Relaxed point defects in Ti4Ge3Si (P21/m)

Each is one defect in a periodic cell, named by the atoms that it adds and removes. Nearby atoms may have rearranged, and its site needn't be the most stable one. Unless it was free, the lattice is the bulk crystal's, which may come from another functional.

One interstitial H atom (Ge24HSi8Ti32), relaxed in r2SCAN with the lattice free:
65
Lattice="-5.0639 0 -13.2993 10.1479 7.4061 13.2997 10.1479 -7.4061 13.2997" pbc="T T T"
Ti -1.812 -0.922 -7.89
Ge -0.811 0.923 -6.313
Ti -0.617 -0.922 -4.46
Si 1.801 -0.922 -3.615
Si 1.796 2.786 -3.611
Ti 0.687 0.928 -2.184
Ti 3.224 -4.625 -1.172
Ti 3.224 -0.922 -1.177
Ti 3.224 2.781 -1.172
Ge 0.815 -0.922 -0.333
Ge 4.283 -2.766 0.36
Ge 4.283 0.922 0.36
Ge 4.282 4.634 0.355
Ti 1.865 0.936 1.199
Ti 4.398 -4.622 2.2
Ti 4.429 -0.922 2.25
Ti 4.398 2.778 2.2
Ge 6.829 -4.598 3.026
Ge 6.926 -0.922 2.986
Ge 6.829 2.754 3.026
Ge 6.867 6.484 3.027
Si 3.247 0.97 3.623
H 4.769 -0.922 4.175
Ti 5.696 -2.714 4.481
Ti 5.696 0.87 4.481
Ti 5.713 4.627 4.488
Ti 8.318 -4.625 5.432
Ti 8.319 -0.922 5.419
Ti 8.318 2.781 5.432
Ge 5.898 -4.614 6.322
Ge 5.898 2.77 6.322
Ge 5.954 -0.922 6.412
Ge 9.339 -2.772 6.99
Ge 9.339 0.928 6.99
Ge 9.336 4.639 6.987
Ti 6.929 -2.793 7.907
Ti 6.929 0.949 7.907
Ti 6.92 4.629 7.893
Ti 9.533 -4.627 8.831
Ti 9.534 -0.922 8.839
Ti 9.533 2.783 8.831
Si 11.948 -0.922 9.68
Si 11.944 2.776 9.689
Ge 8.389 -6.476 10.298
Ge 8.391 -2.776 10.3
Ge 8.391 0.932 10.3
Ge 8.389 4.632 10.298
Ti 10.834 -2.772 11.116
Ti 10.834 0.928 11.116
Ti 10.834 4.634 11.116
Ti 13.375 -0.922 12.124
Ge 10.955 -4.625 12.963
Ge 10.96 -0.922 12.959
Ge 10.955 2.78 12.963
Ge 14.43 0.928 13.655
Ti 12.014 -2.775 14.489
Ti 12.014 0.931 14.489
Ti 12.013 4.625 14.499
Ti 14.579 -0.922 15.506
Si 13.457 -2.781 16.941
Si 13.457 0.937 16.941
Si 13.395 4.592 16.923
Ti 15.861 0.935 17.787
Ge 16.055 -0.922 19.629
Ti 17.068 0.933 21.193

One interstitial N atom (Ge24NSi8Ti32), relaxed in r2SCAN with the lattice free:
65
Lattice="-5.0564 0.0181 -13.3988 10.1283 7.3577 13.3909 10.1623 -7.4167 13.3984" pbc="T T T"
Ge -3.132 -0.925 -10.42
Ti -1.832 -0.915 -7.947
Ge -0.813 0.945 -6.363
Ti -0.596 -0.915 -4.502
Si 1.824 -0.926 -3.656
Si 1.835 -4.608 -3.64
Si 1.821 2.761 -3.64
Ti 0.71 0.929 -2.212
Ti 3.271 -4.599 -1.206
Ti 3.276 -0.928 -1.21
Ti 3.251 2.755 -1.21
Ge 0.865 -0.92 -0.383
Ge 4.325 -2.768 0.347
Ge 4.304 0.922 0.34
Ge 4.314 4.592 0.3
Ti 1.874 0.921 1.194
Ti 4.425 -4.639 2.185
Ti 4.427 -0.91 2.187
Ti 4.384 2.779 2.195
Ge 6.792 -0.915 3.007
Ge 6.818 2.813 3.039
Ge 6.835 -4.691 3.077
Si 3.386 -2.792 3.664
Si 3.332 0.937 3.667
Ti 5.791 -2.769 4.524
Ti 5.726 0.914 4.523
Ti 5.728 4.719 4.548
Ti 8.342 -4.607 5.45
Ti 8.321 2.726 5.459
Ti 8.315 -0.953 5.585
Ge 5.92 -4.669 6.328
Ge 5.869 -0.932 6.404
Ge 5.909 2.761 6.371
Ge 9.34 4.579 7.027
Ge 9.372 -2.798 7.062
Ge 9.355 0.897 7.053
Ti 6.937 -2.798 7.953
Ti 6.931 0.908 7.958
Ti 6.953 4.562 7.982
Ti 9.572 -4.637 8.898
Ti 9.56 -0.944 8.924
Ti 9.552 2.745 8.888
Si 11.984 -0.953 9.757
Ge 8.426 -6.477 10.372
Ge 8.418 -2.787 10.36
Ge 8.407 0.901 10.363
Ge 8.404 4.591 10.365
Ti 10.866 -2.798 11.189
Ti 10.856 0.893 11.185
Ti 10.85 4.585 11.178
Ti 13.409 -0.958 12.188
Ge 10.986 2.735 13.035
Ge 11.009 -4.63 13.054
Ge 11.004 -0.952 13.053
Ge 14.454 0.917 13.687
Ti 12.081 -2.805 14.636
Ti 12.046 0.91 14.592
Ti 12.025 4.588 14.567
Ti 14.663 -0.949 15.473
Si 13.427 -2.774 17.034
Si 13.341 0.952 16.998
N 14.535 -1.231 17.413
Ti 15.776 0.649 17.879
Ge 16.138 -0.97 19.94
Ti 17.096 0.913 21.378

One interstitial O atom (Ge24OSi8Ti32), relaxed in r2SCAN with the lattice free:
65
Lattice="-5.0574 0 -13.3399 10.1473 7.4344 13.3358 10.1473 -7.4344 13.3358" pbc="T T T"
Ti -1.794 -0.948 -7.99
Ge -0.77 0.917 -6.398
Ti -0.556 -0.948 -4.489
Si 1.805 -4.641 -3.65
Si 1.833 -0.948 -3.632
Si 1.805 2.746 -3.65
Ti 0.713 0.9 -2.2
Ti 3.233 -4.63 -1.164
Ti 3.238 -0.948 -1.195
Ti 3.233 2.735 -1.164
Ge 0.82 -0.948 -0.348
Ge 4.285 4.632 0.34
Ge 4.3 -2.796 0.352
Ge 4.3 0.9 0.352
Ti 1.876 0.903 1.186
Ti 4.417 -4.668 2.188
Ti 4.414 -0.948 2.198
Ti 4.417 2.773 2.188
Ge 6.868 -4.66 3.001
Ge 6.869 -0.948 3
Ge 6.868 2.764 3.001
Ge 6.865 6.487 3.006
Si 3.302 -2.819 3.614
Si 3.302 0.924 3.614
Ti 5.724 -2.806 4.467
Ti 5.724 0.91 4.467
Ti 5.725 4.621 4.462
Ti 8.333 -4.652 5.404
Ti 8.349 -0.948 5.405
Ti 8.333 2.757 5.404
Ge 5.92 -4.663 6.32
Ge 5.936 -0.948 6.307
Ge 5.92 2.768 6.32
Ge 9.378 4.622 6.938
Ge 9.351 -2.812 6.978
Ge 9.351 0.916 6.978
Ti 6.926 -2.794 7.9
Ti 6.926 0.899 7.9
Ti 6.952 4.602 7.908
Ti 9.54 -4.682 8.825
Ti 9.448 -0.948 8.812
Ti 9.54 2.786 8.825
Si 11.763 -0.948 9.889
Ge 8.409 -2.81 10.313
Ge 8.409 0.914 10.313
Ge 8.405 -6.454 10.379
Ge 8.405 4.559 10.379
Ti 10.86 4.639 11.136
Ti 10.849 -2.876 11.159
Ti 10.849 0.981 11.159
Ti 13.381 -0.948 12.114
Ge 10.962 -4.686 13.009
Ge 10.967 -0.948 12.973
Ge 10.962 2.79 13.009
Ge 14.432 0.907 13.676
Ti 12.019 -2.804 14.514
Ti 12.019 0.909 14.514
Ti 12.023 4.637 14.522
Ti 14.565 -0.948 15.52
Si 13.454 -2.803 16.957
Si 13.454 0.907 16.957
Ti 15.872 0.918 17.798
Ge 16.045 -0.948 19.633
Ti 17.099 0.937 21.244
O 17.763 -0.948 21.837

One interstitial B atom (BGe24Si8Ti32), relaxed in r2SCAN with the lattice free:
65
Lattice="-5.0168 0 -13.4133 10.0984 7.3862 13.397 10.0984 -7.3863 13.3969" pbc="T T T"
Ti -1.789 -0.91 -7.965
Ge -0.792 0.934 -6.374
Ti -0.639 -0.916 -4.524
Si 1.774 -0.898 -3.661
Si 1.79 2.86 -3.667
Ti 0.693 0.952 -2.199
Ti 3.21 -4.598 -1.192
Ti 3.21 -0.913 -1.192
Ti 3.174 2.786 -1.221
Ge 0.784 -0.913 -0.345
Ge 4.236 0.956 0.347
Ge 4.242 4.631 0.338
Ge 4.239 -2.755 0.387
Ti 1.841 0.907 1.225
Ti 4.382 -4.609 2.218
Ti 4.382 -0.901 2.218
Ti 4.384 2.786 2.207
Ge 6.83 -4.606 3.022
Ge 6.83 -0.905 3.022
Ge 6.827 2.793 3.036
Ge 6.827 6.468 3.036
Si 3.286 -2.755 3.66
Si 3.272 0.934 3.651
Ti 5.704 -2.755 4.506
Ti 5.684 0.934 4.492
Ti 5.684 4.631 4.483
Ti 8.291 -4.624 5.416
Ti 8.291 -0.887 5.416
Ti 8.31 2.786 5.432
Ge 5.874 2.76 6.328
Ge 5.908 -4.62 6.366
Ge 5.908 -0.891 6.366
Ge 9.287 -2.755 6.903
Ge 9.307 0.942 7.023
Ge 9.412 4.631 6.98
Ti 6.99 4.631 7.703
Ti 6.929 -2.755 7.955
Ti 6.897 0.96 7.96
Ti 9.482 -4.529 8.847
Ti 9.482 -0.982 8.847
Ti 9.46 2.792 8.873
B 10.848 -2.755 9.378
Si 11.888 -0.984 9.73
Si 11.872 2.774 9.736
Ge 8.352 -6.428 10.355
Ge 8.3 -2.755 10.402
Ge 8.352 0.917 10.355
Ge 8.388 4.631 10.381
Ti 10.792 0.923 11.198
Ti 10.793 4.631 11.2
Ti 10.703 -2.755 11.453
Ti 13.272 -0.91 12.176
Ge 10.884 -4.66 13.133
Ge 10.884 -0.851 13.133
Ge 10.883 2.789 13.052
Ge 14.335 0.919 13.744
Ti 11.935 -2.755 14.613
Ti 11.939 0.969 14.622
Ti 11.927 4.631 14.61
Ti 14.482 -0.91 15.604
Si 13.366 -2.755 17.045
Si 13.371 0.942 17.048
Ti 15.782 0.941 17.889
Ge 15.972 -0.884 19.725
Ti 16.995 0.915 21.357

One interstitial C atom (CGe24Si8Ti32), relaxed in r2SCAN with the lattice free:
65
Lattice="-5.0447 0.0001 -13.4214 10.1346 7.3646 13.4125 10.1346 -7.3647 13.4124" pbc="T T T"
Ti -1.884 -0.926 -7.763
Ge -0.792 0.927 -6.347
Ti -0.599 -0.926 -4.491
Si 1.82 -0.926 -3.658
Si 1.812 2.763 -3.66
Ti 0.697 0.914 -2.223
Ti 3.244 -4.629 -1.228
Ti 3.248 -0.926 -1.22
Ti 3.244 2.778 -1.228
Ge 0.838 -0.926 -0.354
Ge 4.307 -2.805 0.266
Ge 4.307 0.954 0.266
Ge 4.302 4.592 0.338
Ti 1.912 0.918 1.211
Ti 4.506 -0.926 2.003
Ti 4.394 -4.57 2.198
Ti 4.394 2.719 2.198
Ge 6.835 -4.575 3.05
Ge 6.952 -0.926 2.977
Ge 6.835 2.723 3.05
Ge 6.725 6.439 2.98
Si 3.262 -2.671 3.638
Si 3.262 0.819 3.638
C 4.26 -0.926 3.984
Ti 5.68 -2.622 4.522
Ti 5.68 0.771 4.522
Ti 5.741 4.606 4.518
Ti 8.311 -4.655 5.431
Ti 8.277 -0.926 5.438
Ti 8.311 2.804 5.431
Ge 5.898 -4.592 6.35
Ge 5.898 2.74 6.35
Ge 5.947 -0.926 6.524
Ge 9.31 -2.791 7.021
Ge 9.31 0.94 7.021
Ge 9.342 4.586 7.066
Ti 6.93 -2.798 7.983
Ti 6.93 0.946 7.983
Ti 6.903 4.59 7.956
Ti 9.537 -4.606 8.901
Ti 9.517 -0.926 8.889
Ti 9.537 2.755 8.901
Si 11.938 -0.926 9.734
Si 11.947 2.751 9.752
Ge 8.385 -6.455 10.363
Ge 8.386 -2.77 10.373
Ge 8.386 0.919 10.373
Ge 8.385 4.603 10.363
Ti 10.834 -2.773 11.18
Ti 10.834 0.922 11.18
Ti 10.832 4.599 11.19
Ti 13.397 -0.926 12.189
Ge 10.989 -0.926 13.01
Ge 10.978 -4.623 13.052
Ge 10.978 2.771 13.052
Ge 14.436 0.921 13.75
Ti 12.006 -2.767 14.595
Ti 12.006 0.916 14.595
Ti 12.046 4.595 14.624
Ti 14.505 -0.926 15.582
Si 13.465 -2.79 17.071
Si 13.465 0.938 17.071
Ti 15.876 0.908 17.93
Ge 15.947 -0.926 19.823
Ti 17.038 0.923 21.368
